Relaxed point defects in CsCuPdS5 (P21/m)

Each is one defect in a periodic cell, named by the atoms that it adds and removes. Nearby atoms may have rearranged, and its site needn't be the most stable one. Unless it was free, the lattice is the bulk crystal's, which may come from another functional.

Cs in place of one S atom (Cs9Cu8Pd8S39, charge -1), loosely relaxed in r2SCAN+rVV10:
64
Lattice="-4.3568 6.8346 -8.7281 -4.3568 -6.8346 -8.7281 -12.2629 0 -0.0574" pbc="T T T"
Pd -14.751 -0.087 -17.37
S -10.326 0.084 -15.859
S -16.402 -0.092 -15.764
S -8.056 -1.633 -14.35
S -13.999 -1.799 -14.133
Cs -14.301 1.693 -13.789
Cs -8.436 1.692 -13.102
Cs -17.224 -1.706 -12.759
Cs -11.033 -1.756 -12.566
S -17.353 1.68 -12.072
S -11.403 1.686 -11.848
S -14.936 -3.328 -10.603
S -14.983 -0.096 -10.547
S -14.981 3.456 -10.54
Cu -13.698 -5.154 -10.352
S -8.803 -3.326 -10.398
S -8.876 -0.107 -10.296
S -8.879 3.481 -10.295
S -13.681 -1.693 -10.161
S -13.682 5.057 -10.16
S -5.428 -5.151 -10.103
S -7.529 -1.689 -10.045
S -5.473 1.684 -10.017
S -7.532 5.063 -10.046
S -11.66 1.684 -9.839
S -11.547 -5.147 -9.681
Cu -7.709 -5.147 -9.741
Cu -13.978 1.677 -9.612
Cu -7.762 1.689 -9.584
Pd -16.674 -3.37 -8.963
Pd -16.624 -0.007 -8.849
Pd -16.625 3.379 -8.847
Pd -10.395 -3.366 -8.645
Pd -10.529 -0.025 -8.637
Pd -10.531 3.397 -8.635
Cu -13.207 -1.763 -7.975
Cu -13.201 5.136 -7.977
Cu -7.07 -1.712 -7.786
Cu -7.067 5.085 -7.79
S -15.534 -1.715 -7.663
S -15.532 5.091 -7.663
S -7.27 -5.148 -7.492
S -9.346 -1.671 -7.405
S -13.487 1.683 -7.352
S -7.233 1.686 -7.379
S -9.344 5.047 -7.405
Cs -14.569 -5.148 -7.23
S -5.97 -3.544 -7.131
S -12.046 -3.371 -7.04
S -12.26 0.027 -7.019
S -5.946 0.072 -7.046
S -12.263 3.345 -7.023
S -5.947 3.301 -7.045
S -3.703 -1.816 -5.623
S -9.644 -1.653 -5.404
Cs -9.865 1.694 -5.085
Cs -3.797 1.695 -4.767
Cs -12.865 -1.768 -4.029
Cs -6.681 -1.71 -3.838
S -12.897 1.678 -3.414
S -6.968 1.687 -3.033
S -10.577 -0.142 -1.879
S -4.449 -0.134 -1.671
Pd -12.314 -0.094 -0.235

Cs in place of one S atom (Cs9Cu8Pd8S39, charge -3), loosely relaxed in r2SCAN+rVV10:
64
Lattice="-4.3568 6.8346 -8.7281 -4.3568 -6.8346 -8.7281 -12.2629 0 -0.0574" pbc="T T T"
S -16.431 -0.039 -15.781
S -10.407 0.084 -15.791
S -13.993 -1.809 -14.157
S -8.056 -1.623 -14.249
Cs -14.321 1.688 -13.774
Cs -8.418 1.7 -13.128
Cs -17.198 -1.709 -12.754
Cs -11.042 -1.745 -12.558
S -17.369 1.694 -12.085
S -11.393 1.681 -11.892
S -14.916 -3.312 -10.593
S -14.969 -0.095 -10.514
S -14.958 3.462 -10.503
S -8.782 -3.343 -10.408
Cu -13.722 -5.15 -10.324
S -8.844 -0.109 -10.329
S -8.855 3.487 -10.331
S -13.654 -1.683 -10.158
S -5.379 -5.155 -10.103
S -7.501 -1.707 -10.055
S -13.643 5.044 -10.141
S -7.508 5.079 -10.059
S -5.483 1.697 -10.014
S -11.657 1.681 -9.875
S -11.542 -5.149 -9.778
Cu -7.634 -5.148 -9.786
Cu -13.976 1.678 -9.581
Cu -7.759 1.691 -9.583
Pd -4.54 -3.237 -8.923
Pd -4.511 6.621 -8.922
Pd -4.376 -0.002 -8.763
Pd -10.405 -3.376 -8.68
Pd -10.501 -0.017 -8.657
Pd -10.504 3.385 -8.667
Pd -4.374 3.391 -8.749
Pd -10.409 6.749 -8.671
Cu -13.203 -1.762 -7.964
Cu -13.18 5.134 -7.949
Cu -7.056 -1.725 -7.811
Cu -7.049 5.083 -7.819
S -15.499 -1.658 -7.577
S -15.487 5.042 -7.567
S -7.368 -5.159 -7.485
S -9.344 -1.692 -7.434
S -7.274 1.684 -7.356
S -9.344 5.055 -7.435
Cs -14.688 -5.138 -7.346
S -13.45 1.688 -7.343
S -12.075 -3.415 -7.074
S -6.064 -3.56 -7.037
S -12.218 0.025 -7.037
S -5.99 0.07 -7.014
S -12.207 3.338 -7.03
S -5.991 3.297 -7.004
S -3.697 -1.792 -5.524
S -9.637 -1.675 -5.427
Cs -9.871 1.676 -5.027
Cs -3.766 1.706 -4.81
Cs -12.837 -1.757 -4.031
Cs -6.69 -1.718 -3.836
S -12.934 1.677 -3.465
S -6.86 1.684 -3.115
S -10.555 -0.161 -1.851
S -4.431 -0.118 -1.676

Cs in place of one S atom (Cs9Cu8Pd8S39, charge +2, atomic moments summing to 0.8 μB), loosely relaxed in r2SCAN+rVV10:
64
Lattice="-4.3568 6.8346 -8.7281 -4.3568 -6.8346 -8.7281 -12.2629 0 -0.0574" pbc="T T T"
S -10.32 0.096 -15.83
S -16.156 -0.313 -15.441
S -14.75 -1.518 -14.456
S -8.086 -1.644 -14.318
Cs -14.062 1.705 -13.569
Cs -8.219 1.689 -13.226
Cs -11.192 -1.766 -12.679
Cs -17.483 -1.771 -12.442
S -17.17 1.688 -12.052
S -11.161 1.681 -11.915
Cu -13.623 -5.144 -10.649
S -14.922 -3.337 -10.575
S -14.921 -0.162 -10.526
S -14.925 3.534 -10.527
S -8.827 -3.315 -10.424
S -8.872 -0.091 -10.356
S -8.883 3.461 -10.366
S -5.427 -5.146 -10.078
S -13.623 -1.766 -10.098
S -13.628 5.14 -10.106
S -7.59 -1.69 -9.958
S -11.647 1.681 -9.962
S -5.385 1.684 -10.016
S -7.602 5.06 -9.965
Cu -7.728 -5.146 -9.751
Cu -13.961 1.688 -9.76
Cu -7.699 1.692 -9.656
S -11.491 -5.164 -9.567
Pd -16.634 -3.411 -8.903
Pd -16.562 -0.03 -8.836
Pd -16.557 3.397 -8.835
Pd -10.419 -3.303 -8.681
Pd -10.539 0.055 -8.708
Pd -10.544 3.315 -8.713
Pd -10.403 6.663 -8.676
Cu -13.16 -1.763 -7.854
Cu -13.172 5.124 -7.862
Cu -7.012 -1.723 -7.756
Cu -7.011 5.081 -7.773
S -15.511 -1.758 -7.614
S -15.516 5.136 -7.618
S -7.275 -5.153 -7.499
S -13.582 1.68 -7.502
Cs -14.219 -5.146 -7.42
S -9.322 -1.497 -7.42
S -7.196 1.682 -7.432
S -9.322 4.873 -7.44
S -5.959 -3.57 -7.098
S -12.282 0.132 -7.084
S -5.899 0.086 -7.059
S -12.287 3.236 -7.091
S -5.899 3.28 -7.06
S -11.79 -3.155 -6.7
S -10.369 -1.9 -5.701
S -3.74 -1.814 -5.59
Cs -9.909 1.696 -5.197
Cs -3.758 1.692 -4.774
Cs -6.851 -1.709 -3.96
Cs -13.125 -1.678 -3.732
S -12.836 1.69 -3.375
S -7.149 1.673 -2.926
S -10.567 -0.121 -1.851
S -4.48 -0.139 -1.691
Pd -12.282 -0.049 -0.183

Cs in place of one S atom (Cs9Cu8Pd8S39, charge -2, atomic moments summing to 0.8 μB), loosely relaxed in r2SCAN+rVV10:
64
Lattice="-4.3568 6.8346 -8.7281 -4.3568 -6.8346 -8.7281 -12.2629 0 -0.0574" pbc="T T T"
S -16.44 -0.053 -15.77
S -10.361 0.083 -15.848
S -8.056 -1.631 -14.301
S -13.985 -1.809 -14.137
Cs -14.319 1.69 -13.792
Cs -8.44 1.701 -13.086
Cs -17.208 -1.714 -12.756
Cs -11.062 -1.762 -12.569
S -17.374 1.686 -12.079
S -11.396 1.685 -11.874
S -14.911 -3.318 -10.607
S -14.973 -0.098 -10.524
S -14.972 3.454 -10.518
S -8.792 -3.329 -10.408
Cu -13.712 -5.155 -10.337
S -8.86 -0.113 -10.321
S -8.87 3.487 -10.315
S -13.661 -1.683 -10.158
S -5.412 -5.16 -10.102
S -7.508 -1.697 -10.053
S -13.671 5.048 -10.145
S -7.521 5.071 -10.054
S -5.483 1.687 -10.014
S -11.651 1.684 -9.859
Cu -7.671 -5.144 -9.772
S -11.544 -5.148 -9.742
Cu -13.969 1.674 -9.597
Cu -7.763 1.689 -9.591
Pd -4.467 -3.307 -8.897
Pd -16.632 -0.01 -8.832
Pd -16.631 3.38 -8.827
Pd -10.4 -3.375 -8.664
Pd -10.514 -0.027 -8.656
Pd -10.415 6.748 -8.658
Pd -10.52 3.399 -8.65
Cu -13.201 -1.767 -7.967
Cu -13.204 5.135 -7.954
Cu -7.055 -1.722 -7.807
Cu -7.06 5.081 -7.806
S -15.504 -1.672 -7.6
S -15.522 5.074 -7.619
S -7.328 -5.161 -7.487
S -9.34 -1.68 -7.421
S -7.261 1.684 -7.374
S -9.346 5.057 -7.415
Cs -14.598 -5.116 -7.304
S -13.456 1.679 -7.344
S -6.033 -3.556 -7.061
S -12.066 -3.402 -7.051
S -12.225 0.023 -7.025
S -5.972 0.073 -7.031
S -12.237 3.345 -7.023
S -5.971 3.295 -7.034
S -3.697 -1.799 -5.553
S -9.627 -1.653 -5.415
Cs -9.859 1.69 -5.047
Cs -3.766 1.691 -4.784
Cs -12.854 -1.764 -4.04
Cs -6.707 -1.71 -3.848
S -12.92 1.663 -3.44
S -6.899 1.68 -3.086
S -10.569 -0.152 -1.873
S -4.447 -0.129 -1.671
Pd -12.336 -0.128 -0.234

Cu in place of one Cs atom (Cs7Cu9Pd8S40, charge -2), relaxed in r2SCAN+rVV10:
64
Lattice="-4.3568 6.8346 -8.7281 -4.3568 -6.8346 -8.7281 -12.2629 0 -0.0574" pbc="T T T"
Pd -14.852 0.009 -17.455
S -16.536 0.123 -15.801
S -10.276 0.113 -15.782
S -8.099 -1.846 -14.304
S -14.266 -1.668 -14.168
Cs -14.111 1.749 -13.725
Cs -11.086 -1.662 -12.676
Cs -17.367 -1.645 -12.641
Cu -9.048 2.786 -12.357
S -17.16 1.742 -12.195
S -10.942 1.768 -12.039
S -14.852 -0.102 -10.598
S -14.919 -3.302 -10.529
S -8.831 -3.341 -10.46
S -8.799 -0.112 -10.46
S -14.888 3.516 -10.549
S -8.827 3.54 -10.27
S -5.382 1.754 -10.17
S -13.6 -1.73 -10.131
S -7.549 -1.739 -10.051
S -13.622 5.133 -10.105
S -11.564 -5.135 -10.009
S -5.386 -5.127 -10.019
S -11.481 1.739 -10.019
S -7.504 5.183 -9.969
Cu -13.791 1.707 -9.825
Cu -7.647 1.696 -9.833
Cu -13.884 -5.114 -9.715
Cu -7.702 -5.123 -9.72
Pd -16.57 0.035 -9.012
Pd -16.604 -3.393 -8.87
Pd -16.592 3.419 -8.906
Pd -10.514 -3.427 -8.773
Pd -10.48 -0.006 -8.79
Pd -10.489 3.445 -8.638
Cu -7.103 -1.778 -7.815
Cu -13.444 -1.708 -7.768
Cu -13.229 5.133 -7.836
Cu -7.06 5.135 -7.732
S -15.715 -1.614 -7.606
S -15.541 5.089 -7.597
S -13.481 -5.106 -7.455
S -7.224 -5.136 -7.475
S -9.428 -1.719 -7.539
S -13.472 1.683 -7.539
S -7.265 1.674 -7.543
S -9.399 5.175 -7.414
S -5.962 0.049 -7.228
S -12.212 -3.481 -7.117
S -5.936 -3.526 -7.083
S -12.2 0.07 -7.148
S -5.966 3.267 -7.124
S -12.245 3.31 -7.011
S -9.919 -1.68 -5.568
Cs -9.812 1.747 -4.974
Cs -3.649 1.218 -4.949
S -3.609 -2.675 -4.79
Cs -6.801 -1.564 -4.02
Cs -12.943 -1.746 -3.902
S -12.859 1.721 -3.341
S -6.721 1.754 -3.261
S -10.548 -0.098 -1.786
S -4.472 -0.102 -1.663
Pd -12.22 -0.019 -0.109

Cu in place of one Cs atom (Cs7Cu9Pd8S40, charge -1, atomic moments summing to 0.7 μB), loosely relaxed in r2SCAN+rVV10:
64
Lattice="-4.3568 6.8346 -8.7281 -4.3568 -6.8346 -8.7281 -12.2629 0 -0.0574" pbc="T T T"
S -16.509 0.102 -15.816
S -10.3 0.094 -15.768
S -8.12 -1.763 -14.275
S -14.253 -1.697 -14.241
Cs -14.112 1.731 -13.683
Cs -17.344 -1.691 -12.674
Cs -11.109 -1.632 -12.646
Cu -9.096 3.106 -12.511
S -17.166 1.673 -12.065
S -10.866 1.828 -12.135
S -14.947 -3.347 -10.508
S -8.816 -3.335 -10.471
S -14.899 -0.136 -10.504
S -8.759 -0.109 -10.49
S -14.925 3.491 -10.514
S -8.722 3.503 -10.346
S -13.643 -1.765 -10.084
S -11.443 1.753 -10.123
S -13.667 5.106 -10.075
S -5.407 -5.162 -10.015
S -11.553 -5.136 -10.022
S -7.53 -1.739 -10.044
S -5.347 1.677 -10.035
S -7.492 5.186 -9.99
Cu -13.766 1.69 -9.864
Cu -7.621 1.657 -9.754
Cu -13.881 -5.149 -9.72
Cu -7.722 -5.141 -9.738
Pd -16.613 -3.459 -8.84
Pd -10.495 -3.431 -8.789
Pd -16.573 -0.041 -8.85
Pd -10.457 -0.002 -8.85
Pd -16.583 3.384 -8.823
Pd -16.589 6.807 -8.814
Pd -10.482 6.829 -8.759
Pd -10.435 3.432 -8.744
Cu -7.105 -1.774 -7.801
Cu -13.372 -1.746 -7.775
Cu -13.23 5.124 -7.826
Cu -7.053 5.112 -7.747
S -9.439 -1.711 -7.568
S -13.414 1.695 -7.598
S -15.54 5.096 -7.563
S -7.257 -5.177 -7.486
S -13.455 -5.135 -7.464
S -15.646 -1.764 -7.531
S -7.249 1.658 -7.482
S -9.393 5.141 -7.481
S -12.162 0.072 -7.194
S -5.992 -3.562 -7.077
S -12.165 -3.528 -7.113
S -5.984 0.027 -7.102
S -12.154 3.306 -7.117
S -5.97 3.269 -7.063
S -9.992 -1.687 -5.617
Cs -9.826 1.728 -4.953
S -3.82 -2.158 -4.914
Cs -3.641 1.456 -4.948
Cs -12.924 -1.783 -3.93
Cs -7.02 -1.489 -3.945
S -12.849 1.68 -3.325
S -6.707 1.802 -3.267
S -10.579 -0.124 -1.78
S -4.476 -0.118 -1.711

Cu in place of one S atom (Cs8Cu9Pd8S39, charge +1), loosely relaxed in r2SCAN+rVV10:
64
Lattice="-4.3568 6.8346 -8.7281 -4.3568 -6.8346 -8.7281 -12.2629 0 -0.0574" pbc="T T T"
S -16.508 0.105 -15.818
S -10.356 0.107 -15.822
S -14.243 -1.694 -14.292
S -8.073 -1.684 -14.301
Cs -14.194 1.719 -13.632
Cs -7.95 1.73 -13.573
Cs -17.257 -1.656 -12.671
Cs -11.141 -1.714 -12.701
S -11.061 1.713 -12.004
S -8.898 -3.397 -10.489
S -14.937 -3.316 -10.514
S -14.853 -0.103 -10.527
S -8.768 -0.136 -10.507
S -14.853 3.524 -10.499
S -8.915 3.591 -10.542
S -17.25 1.748 -10.401
S -7.524 -1.84 -10.093
S -13.614 -1.747 -10.108
S -7.58 5.132 -10.075
S -13.617 5.165 -10.102
S -11.565 -5.131 -10.027
S -5.405 -5.12 -10.023
Cu -6.641 0.427 -9.951
S -11.52 1.707 -10.029
Cu -13.878 -5.129 -9.765
Cu -7.721 -5.126 -9.745
Cu -13.803 1.705 -9.746
Cu -8.402 1.865 -9.276
Pd -16.51 0.011 -8.865
Pd -16.593 -3.414 -8.828
Pd -10.496 -3.437 -8.776
Pd -10.437 -0.002 -8.795
Pd -16.543 3.423 -8.85
Pd -10.526 3.466 -8.788
Cu -13.198 -1.707 -7.858
Cu -7.073 -1.711 -7.849
Cu -13.209 5.122 -7.847
Cu -7.094 5.131 -7.831
S -15.513 -1.703 -7.602
S -15.528 5.133 -7.606
S -13.431 -5.127 -7.515
S -7.275 -5.115 -7.49
S -9.397 -1.729 -7.545
S -13.394 1.683 -7.498
S -9.419 5.151 -7.536
S -7.242 1.755 -7.406
S -5.941 0.099 -7.163
S -12.152 -3.523 -7.087
S -5.982 -3.52 -7.08
S -12.095 0.091 -7.11
S -12.145 3.313 -7.079
S -5.928 3.354 -7.135
S -9.899 -1.708 -5.581
S -3.736 -1.69 -5.578
Cs -9.785 1.718 -4.921
Cs -3.666 1.725 -4.908
Cs -6.817 -1.674 -3.997
Cs -12.923 -1.797 -3.906
S -12.833 1.705 -3.325
S -6.713 1.71 -3.264
S -10.586 -0.105 -1.792
S -4.48 -0.083 -1.733
Pd -12.248 0.002 -0.108
Pd -6.136 0.013 -0.051

Cu in place of one S atom (Cs8Cu9Pd8S39, charge +3), loosely relaxed in r2SCAN+rVV10:
64
Lattice="-4.3568 6.8346 -8.7281 -4.3568 -6.8346 -8.7281 -12.2629 0 -0.0574" pbc="T T T"
Pd -20.931 -0.007 -17.483
Pd -14.846 -0.096 -17.279
S -10.333 0.085 -15.758
S -16.594 0.104 -15.655
S -8.145 -1.759 -14.254
S -14.277 -1.897 -14.173
Cs -7.793 1.701 -13.785
Cs -14.104 1.5 -13.603
Cs -17.381 -1.679 -12.601
Cs -11.169 -1.703 -12.59
S -17.154 1.735 -11.969
S -10.974 1.746 -12.015
Cu -13.581 -4.863 -10.574
S -15.019 -3.227 -10.522
S -14.963 -0.095 -10.454
S -8.84 -0.082 -10.453
S -15.056 3.519 -10.545
S -8.808 -3.327 -10.368
S -8.848 3.521 -10.402
S -13.676 -1.695 -10.067
S -11.564 1.74 -10.084
S -13.677 5.004 -10.122
S -5.396 -5.128 -9.954
S -7.571 -1.681 -9.971
S -5.43 1.679 -9.968
S -7.583 5.116 -9.941
Cu -13.88 1.752 -9.837
Cu -7.736 1.707 -9.7
S -11.519 -5.11 -9.565
Cu -7.706 -5.131 -9.642
Pd -16.618 -3.409 -8.786
Pd -16.61 -0.023 -8.783
Pd -10.518 0.091 -8.786
Pd -10.408 -3.316 -8.667
Pd -10.514 3.387 -8.734
Pd -4.379 3.381 -8.722
Cu -13.59 -6.213 -8.531
Cu -13.25 -1.762 -7.807
Cu -13.227 5.156 -7.816
Cu -7.049 -1.719 -7.747
Cu -7.111 5.112 -7.713
S -13.543 1.749 -7.575
S -15.544 -1.729 -7.528
S -9.378 -1.54 -7.515
S -15.589 5.05 -7.533
S -7.261 -5.147 -7.403
S -7.292 1.678 -7.449
S -9.421 5.013 -7.392
S -12.269 0.17 -7.194
S -12.239 3.32 -7.12
S -5.978 -3.539 -7.013
S -5.981 0.109 -7.023
S -6.014 3.28 -7.034
S -11.871 -3.216 -6.788
S -10.462 -2.021 -5.787
S -3.783 -1.714 -5.514
Cs -9.925 1.549 -5.153
Cs -3.743 1.676 -4.767
Cs -6.834 -1.707 -3.921
Cs -13.135 -1.631 -3.728
S -12.817 1.735 -3.243
S -7.176 1.748 -2.902
S -10.447 -0.005 -1.608
S -4.52 -0.116 -1.53

Cu in place of one S atom (Cs8Cu9Pd8S39, charge -1), loosely relaxed in r2SCAN+rVV10:
64
Lattice="-4.3568 6.8346 -8.7281 -4.3568 -6.8346 -8.7281 -12.2629 0 -0.0574" pbc="T T T"
Pd -14.841 -0.066 -17.369
S -16.565 -0.206 -15.752
S -10.37 0.089 -15.762
S -8.123 -1.736 -14.27
S -14.089 -1.789 -14.204
Cs -14.282 1.714 -13.768
Cs -7.953 1.712 -13.754
Cs -17.267 -1.725 -12.707
Cs -11.088 -1.728 -12.552
S -17.278 1.705 -12.053
S -11.1 1.706 -12.025
S -14.962 -3.328 -10.452
S -15.024 -0.078 -10.542
S -8.818 -0.099 -10.452
S -15.024 3.491 -10.542
S -8.847 -3.325 -10.366
S -8.825 3.517 -10.444
S -13.725 -1.665 -10.117
S -13.727 5.082 -10.117
S -5.428 -5.128 -9.972
S -7.544 -1.716 -10.043
S -11.567 1.707 -10.044
S -5.465 1.706 -10.016
S -7.55 5.133 -10.037
Cu -13.843 -5.127 -9.8
S -11.58 -5.128 -9.8
Cu -13.896 1.708 -9.777
Cu -7.729 -5.124 -9.672
Cu -7.762 1.71 -9.703
Pd -10.474 0.034 -8.755
Pd -4.398 0.017 -8.765
Pd -4.399 3.401 -8.769
Pd -4.363 -3.413 -8.729
Pd -10.481 3.382 -8.75
Pd -4.362 6.83 -8.726
Pd -10.486 -3.35 -8.644
Cu -13.327 -1.571 -7.93
Cu -13.325 4.988 -7.931
Cu -7.092 -1.702 -7.791
Cu -7.093 5.118 -7.786
S -15.585 -1.666 -7.579
S -15.584 5.083 -7.58
S -9.387 -1.645 -7.474
S -13.428 1.705 -7.505
S -9.388 5.062 -7.473
S -7.282 -5.127 -7.431
S -7.315 1.708 -7.45
Cu -12.949 -5.126 -7.324
S -12.168 0.116 -7.107
S -6.022 0.112 -7.052
S -12.176 3.301 -7.103
S -6.021 3.304 -7.053
S -6.014 -3.506 -7.039
S -12.208 -3.211 -7.027
S -3.771 -1.672 -5.542
S -9.735 -1.623 -5.477
Cs -9.836 1.715 -4.894
Cs -3.758 1.712 -4.797
Cs -12.911 -1.696 -3.981
Cs -6.732 -1.696 -3.826
S -12.896 1.707 -3.285
S -6.812 1.705 -3.1
S -10.607 -0.092 -1.725
S -4.492 -0.089 -1.64

Cu in place of one S atom (Cs8Cu9Pd8S39, charge -3), loosely relaxed in r2SCAN+rVV10:
64
Lattice="-4.3568 6.8346 -8.7281 -4.3568 -6.8346 -8.7281 -12.2629 0 -0.0574" pbc="T T T"
Cu -18.347 -0.094 -17.146
S -16.589 -0.094 -15.811
S -10.514 0.164 -15.649
Cs -7.486 1.792 -14.385
S -8.112 -1.617 -14.273
S -14.108 -1.849 -14.161
Cs -14.408 1.662 -13.768
Cs -17.267 -1.64 -12.734
Cs -11.081 -1.711 -12.558
S -17.37 1.8 -12.027
S -11.11 1.658 -11.935
S -14.955 -3.22 -10.462
S -15.068 0.042 -10.53
S -8.879 -3.314 -10.41
S -8.818 -0.105 -10.412
S -14.911 3.461 -10.428
S -8.841 3.509 -10.435
S -13.787 -1.539 -10.161
S -13.241 4.647 -10.223
S -5.588 -4.982 -9.955
S -7.553 -1.734 -10.027
S -5.487 1.811 -9.976
S -7.547 5.113 -10.023
S -11.563 -5.21 -9.946
S -11.544 1.609 -9.947
Cu -7.779 1.716 -9.664
Cu -7.842 -5.113 -9.607
Cu -13.886 1.655 -9.556
Cu -13.732 -4.619 -9.186
Pd -10.551 -3.476 -8.754
Pd -4.422 -3.298 -8.756
Pd -4.434 0.088 -8.755
Pd -4.406 3.527 -8.759
Pd -4.573 -6.703 -8.695
Pd -10.481 -0.091 -8.711
Pd -10.407 3.284 -8.666
Pd -10.47 6.774 -8.682
Cu -12.607 4.79 -8.112
Cu -13.267 -1.683 -7.914
Cu -7.149 -1.678 -7.76
Cu -7.13 5.176 -7.76
S -15.574 -1.594 -7.59
S -15.611 5.227 -7.618
S -9.449 -1.816 -7.468
S -7.382 -5.018 -7.351
S -12.513 -3.677 -7.412
S -13.358 1.59 -7.363
S -7.359 1.77 -7.399
S -9.399 5.048 -7.438
S -6.03 -3.457 -7.014
S -12.129 -0.062 -7.013
S -6.078 0.142 -7.047
S -6.053 3.372 -7.028
S -12.034 3.108 -6.884
S -9.822 -1.806 -5.466
S -3.667 -1.618 -5.528
Cs -3.808 1.786 -4.933
Cs -9.846 1.568 -4.642
Cs -6.68 -1.744 -3.943
Cs -12.776 -1.572 -3.752
S -13.134 1.847 -3.288
S -6.695 1.668 -3.21
S -4.483 -0.107 -1.666
S -10.717 0.494 -1.473

Cu in place of one S atom (Cs8Cu9Pd8S39, charge +2, atomic moments summing to 0.8 μB), loosely relaxed in r2SCAN+rVV10:
64
Lattice="-4.3568 6.8346 -8.7281 -4.3568 -6.8346 -8.7281 -12.2629 0 -0.0574" pbc="T T T"
Pd -20.932 -0.009 -17.478
Pd -14.862 -0.067 -17.265
S -10.346 0.085 -15.756
S -16.618 0.125 -15.649
S -14.246 -1.927 -14.157
S -8.157 -1.757 -14.238
Cs -7.799 1.692 -13.797
Cs -14.116 1.47 -13.605
Cs -17.365 -1.683 -12.623
Cs -11.163 -1.712 -12.587
S -17.161 1.725 -11.982
S -10.988 1.742 -12.011
Cu -13.611 -4.898 -10.605
S -15.021 -3.235 -10.533
S -14.966 -0.099 -10.452
S -8.838 -0.074 -10.455
S -15.044 3.516 -10.537
S -8.805 -3.326 -10.378
S -8.843 3.535 -10.405
S -13.676 -1.703 -10.07
S -11.567 1.742 -10.072
S -13.668 5.001 -10.096
S -5.395 -5.139 -9.958
S -7.567 -1.679 -9.98
S -5.425 1.684 -9.971
S -7.583 5.136 -9.944
Cu -13.887 1.743 -9.817
Cu -7.698 -5.129 -9.655
Cu -7.738 1.717 -9.709
S -11.535 -5.085 -9.572
Pd -16.6 -3.429 -8.781
Pd -16.601 -0.01 -8.771
Pd -10.516 0.091 -8.783
Pd -10.397 -3.311 -8.674
Pd -10.51 3.399 -8.737
Pd -4.385 3.394 -8.733
Cu -13.607 -6.197 -8.538
Cu -13.236 -1.755 -7.816
Cu -7.032 -1.715 -7.761
Cu -13.231 5.149 -7.8
Cu -7.117 5.11 -7.708
S -13.526 1.762 -7.555
S -15.539 -1.733 -7.532
S -9.367 -1.538 -7.508
S -15.587 5.056 -7.525
S -7.266 -5.142 -7.414
S -7.296 1.689 -7.449
S -9.431 5.035 -7.391
S -12.266 0.168 -7.178
S -12.207 3.322 -7.094
S -5.975 -3.539 -7.018
S -5.982 0.115 -7.02
S -6.015 3.285 -7.034
S -11.872 -3.22 -6.797
S -10.453 -2.04 -5.787
S -3.777 -1.713 -5.51
Cs -9.924 1.527 -5.159
Cs -3.758 1.685 -4.763
Cs -6.831 -1.709 -3.916
Cs -13.128 -1.638 -3.721
S -12.828 1.734 -3.258
S -7.177 1.732 -2.918
S -10.46 -0.028 -1.617
S -4.535 -0.103 -1.523

Cu in place of one S atom (Cs8Cu9Pd8S39, charge -2, atomic moments summing to 0.8 μB), loosely relaxed in r2SCAN+rVV10:
64
Lattice="-4.3568 6.8346 -8.7281 -4.3568 -6.8346 -8.7281 -12.2629 0 -0.0574" pbc="T T T"
S -10.382 0.089 -15.773
S -16.605 -0.197 -15.739
S -8.126 -1.74 -14.262
S -14.1 -1.791 -14.158
Cs -14.296 1.707 -13.807
Cs -7.964 1.711 -13.771
Cs -17.267 -1.722 -12.695
Cs -11.086 -1.726 -12.54
S -17.279 1.704 -12.076
S -11.107 1.714 -12.037
S -14.942 -3.325 -10.468
S -15.008 -0.078 -10.538
S -15.011 3.499 -10.547
S -8.832 -3.324 -10.366
S -8.8 -0.105 -10.447
S -8.815 3.52 -10.436
S -13.701 -1.665 -10.116
S -11.569 1.709 -10.051
S -13.711 5.09 -10.12
S -5.427 -5.13 -10.001
S -7.524 -1.72 -10.031
S -5.468 1.706 -10.035
S -7.527 5.127 -10.036
Cu -13.826 -5.124 -9.818
S -11.565 -5.124 -9.814
Cu -13.893 1.712 -9.775
Cu -7.715 -5.126 -9.702
Cu -7.759 1.709 -9.701
Pd -16.618 -3.415 -8.788
Pd -10.47 0.036 -8.754
Pd -4.392 0.03 -8.765
Pd -4.392 3.384 -8.768
Pd -10.479 3.382 -8.749
Pd -4.368 6.827 -8.735
Pd -10.501 -3.316 -8.645
Pd -10.502 6.733 -8.647
Cu -13.339 -1.572 -7.922
Cu -13.336 4.989 -7.929
Cu -7.1 -1.708 -7.768
Cu -7.103 5.112 -7.774
S -15.588 -1.651 -7.566
S -15.589 5.078 -7.578
S -13.435 1.708 -7.501
S -7.305 1.707 -7.451
S -7.297 -5.128 -7.448
S -9.38 -1.625 -7.436
S -9.384 5.039 -7.435
Cu -12.99 -5.123 -7.335
S -12.176 0.114 -7.11
S -6.016 0.107 -7.052
S -12.178 3.303 -7.105
S -6.025 -3.514 -7.033
S -12.24 -3.219 -7.009
S -6.018 3.306 -7.05
S -3.77 -1.666 -5.52
S -9.737 -1.63 -5.431
Cs -9.841 1.706 -4.913
Cs -3.762 1.71 -4.792
Cs -12.91 -1.692 -3.971
Cs -6.725 -1.689 -3.815
S -12.889 1.704 -3.32
S -6.828 1.715 -3.14
S -10.601 -0.086 -1.727
S -4.474 -0.095 -1.639
